Relaxed structures from a DFT study of SiCl4 adsorbed on bare TiC(100)

They can include metastable forms and reference structures, such as a clean host or a free molecule. Learned potentials proposed many of the starting structures, and made any amorphous part.

A slab (C52Cl4SiTi52), relaxed in rev-vdW-DF2 with the first 52 atoms held:
109
Lattice="11.0101 0 0 0 11.0101 0 0 0 27.986" pbc="T T F"
C 0 0 4.998
Ti 2.117 0.424 4.998
C 4.235 0.847 4.998
Ti 6.352 1.27 4.998
C 8.469 1.694 4.998
Ti 10.587 2.117 4.998
C 1.694 2.541 4.998
Ti 3.811 2.965 4.998
C 5.928 3.387 4.998
Ti 8.046 3.811 4.998
C 10.163 4.235 4.998
Ti 1.27 4.658 4.998
C 3.387 5.082 4.998
Ti 5.505 5.505 4.998
C 7.622 5.928 4.998
Ti 9.74 6.352 4.998
C 0.847 6.776 4.998
Ti 2.965 7.199 4.998
C 5.082 7.622 4.998
Ti 7.199 8.046 4.998
C 9.316 8.469 4.998
Ti 0.424 8.893 4.998
C 2.541 9.316 4.998
Ti 4.658 9.74 4.998
C 6.776 10.163 4.998
Ti 8.893 10.587 4.998
Ti 0 0 7.156
C 2.117 0.424 7.156
Ti 4.235 0.847 7.156
C 6.352 1.27 7.156
Ti 8.469 1.694 7.156
C 10.587 2.117 7.156
Ti 1.694 2.541 7.156
C 3.811 2.965 7.156
Ti 5.928 3.387 7.156
C 8.046 3.811 7.156
Ti 10.163 4.235 7.156
C 1.27 4.658 7.156
Ti 3.387 5.082 7.156
C 5.505 5.505 7.156
Ti 7.622 5.928 7.156
C 9.74 6.352 7.156
Ti 0.847 6.776 7.156
C 2.965 7.199 7.156
Ti 5.082 7.622 7.156
C 7.199 8.046 7.156
Ti 9.316 8.469 7.156
C 0.424 8.893 7.156
Ti 2.541 9.316 7.156
C 4.658 9.74 7.156
Ti 6.776 10.163 7.156
C 8.893 10.587 7.156
C -0.001 0.003 9.307
Ti 2.118 0.426 9.281
C 4.235 0.847 9.306
Ti 6.351 1.269 9.281
C 8.47 1.69 9.307
Ti 10.587 2.118 9.285
C 1.695 2.539 9.307
Ti 3.813 2.963 9.281
C 5.926 3.387 9.307
Ti 8.052 3.819 9.304
C 10.161 4.243 9.332
Ti 1.262 4.664 9.304
C 3.391 5.082 9.307
Ti 5.505 5.504 9.286
C 7.631 5.93 9.331
Ti 9.739 6.352 9.324
C 0.838 6.773 9.332
Ti 2.964 7.199 9.285
C 5.078 7.621 9.307
Ti 7.207 8.039 9.303
C 9.318 8.46 9.332
Ti 0.417 8.885 9.303
C 2.543 9.317 9.307
Ti 4.656 9.74 9.281
C 6.775 10.165 9.307
Ti 8.892 10.587 9.286
Ti 0.007 0.006 11.38
Ti 4.235 0.847 11.385
Ti 8.461 1.687 11.38
Ti 1.705 2.537 11.381
Ti 5.924 3.377 11.381
Ti 3.394 5.074 11.38
Ti 5.075 7.63 11.38
Ti 2.545 9.327 11.381
Ti 6.765 10.167 11.381
C 2.123 0.425 11.491
C 6.347 1.269 11.491
C 10.592 2.103 11.489
C 3.813 2.959 11.491
C 8.022 3.781 11.469
Ti 10.175 4.171 11.459
C 1.301 4.635 11.469
C 5.489 5.5 11.489
Ti 7.56 5.916 11.459
Ti 0.909 6.787 11.459
C 2.98 7.204 11.489
C 7.169 8.07 11.469
Ti 9.305 8.53 11.458
C 0.447 8.924 11.469
C 4.657 9.745 11.491
C 8.888 10.603 11.489
C 9.739 6.353 11.666
Si 9.74 6.351 13.507
Cl 10.154 4.243 14.071
Cl 7.632 5.936 14.072
Cl 0.838 6.765 14.072
Cl 9.325 8.46 14.072

A slab (C52Cl4SiTi52), relaxed in vdW-DF2 with the first 52 atoms held:
109
Lattice="11.2415 0 0 0 11.2415 0 0 0 28.574" pbc="T T F"
C 0 0 5.103
Ti 2.161 0.433 5.103
C 4.324 0.864 5.103
Ti 6.485 1.297 5.103
C 8.647 1.73 5.103
Ti 10.809 2.161 5.103
C 1.73 2.594 5.103
Ti 3.891 3.027 5.103
C 6.053 3.459 5.103
Ti 8.215 3.891 5.103
C 10.376 4.324 5.103
Ti 1.297 4.755 5.103
C 3.459 5.188 5.103
Ti 5.621 5.621 5.103
C 7.782 6.053 5.103
Ti 9.945 6.485 5.103
C 0.864 6.918 5.103
Ti 3.027 7.351 5.103
C 5.188 7.782 5.103
Ti 7.351 8.215 5.103
C 9.512 8.647 5.103
Ti 0.433 9.079 5.103
C 2.594 9.512 5.103
Ti 4.755 9.945 5.103
C 6.918 10.376 5.103
Ti 9.079 10.809 5.103
Ti 0 0 7.307
C 2.161 0.433 7.307
Ti 4.324 0.864 7.307
C 6.485 1.297 7.307
Ti 8.647 1.73 7.307
C 10.809 2.161 7.307
Ti 1.73 2.594 7.307
C 3.891 3.027 7.307
Ti 6.053 3.459 7.307
C 8.215 3.891 7.307
Ti 10.376 4.324 7.307
C 1.297 4.755 7.307
Ti 3.459 5.188 7.307
C 5.621 5.621 7.307
Ti 7.782 6.053 7.307
C 9.945 6.485 7.307
Ti 0.864 6.918 7.307
C 3.027 7.351 7.307
Ti 5.188 7.782 7.307
C 7.351 8.215 7.307
Ti 9.512 8.647 7.307
C 0.433 9.079 7.307
Ti 2.594 9.512 7.307
C 4.755 9.945 7.307
Ti 6.918 10.376 7.307
C 9.079 10.809 7.307
C 11.24 0.005 9.503
Ti 2.163 0.435 9.471
C 4.324 0.864 9.501
Ti 6.485 1.294 9.471
C 8.649 1.724 9.503
Ti 10.81 2.162 9.477
C 1.731 2.591 9.502
Ti 3.894 3.025 9.471
C 6.05 3.458 9.502
Ti 8.224 3.903 9.506
C 10.374 4.336 9.536
Ti 1.285 4.765 9.506
C 3.464 5.19 9.503
Ti 5.62 5.62 9.478
C 7.795 6.056 9.536
Ti 9.944 6.485 9.51
C 0.852 6.915 9.537
Ti 3.027 7.351 9.477
C 5.183 7.781 9.503
Ti 7.362 8.205 9.505
C 9.515 8.634 9.536
Ti 0.423 9.067 9.505
C 2.597 9.513 9.502
Ti 4.753 9.945 9.471
C 6.917 10.38 9.502
Ti 9.079 10.81 9.478
Ti 0.012 0.01 11.61
Ti 4.324 0.864 11.614
Ti 8.634 1.719 11.61
Ti 1.747 2.59 11.611
Ti 6.049 3.442 11.611
Ti 3.469 5.176 11.61
Ti 5.178 7.795 11.61
Ti 2.598 9.53 11.611
Ti 6.901 10.381 11.611
C 2.168 0.435 11.716
C 6.479 1.294 11.716
C 10.814 2.15 11.716
C 3.894 3.02 11.716
C 8.188 3.855 11.69
Ti 10.393 4.242 11.707
C 1.334 4.73 11.69
C 5.607 5.616 11.716
Ti 7.703 6.037 11.706
Ti 0.945 6.934 11.706
C 3.039 7.356 11.716
C 7.314 8.242 11.69
Ti 9.496 8.726 11.706
C 0.459 9.117 11.69
C 4.753 9.951 11.716
C 9.074 10.823 11.716
C 9.944 6.486 11.975
Si 9.945 6.484 13.82
Cl 10.369 4.328 14.401
Cl 7.788 6.059 14.402
Cl 0.86 6.909 14.402
Cl 9.519 8.642 14.402
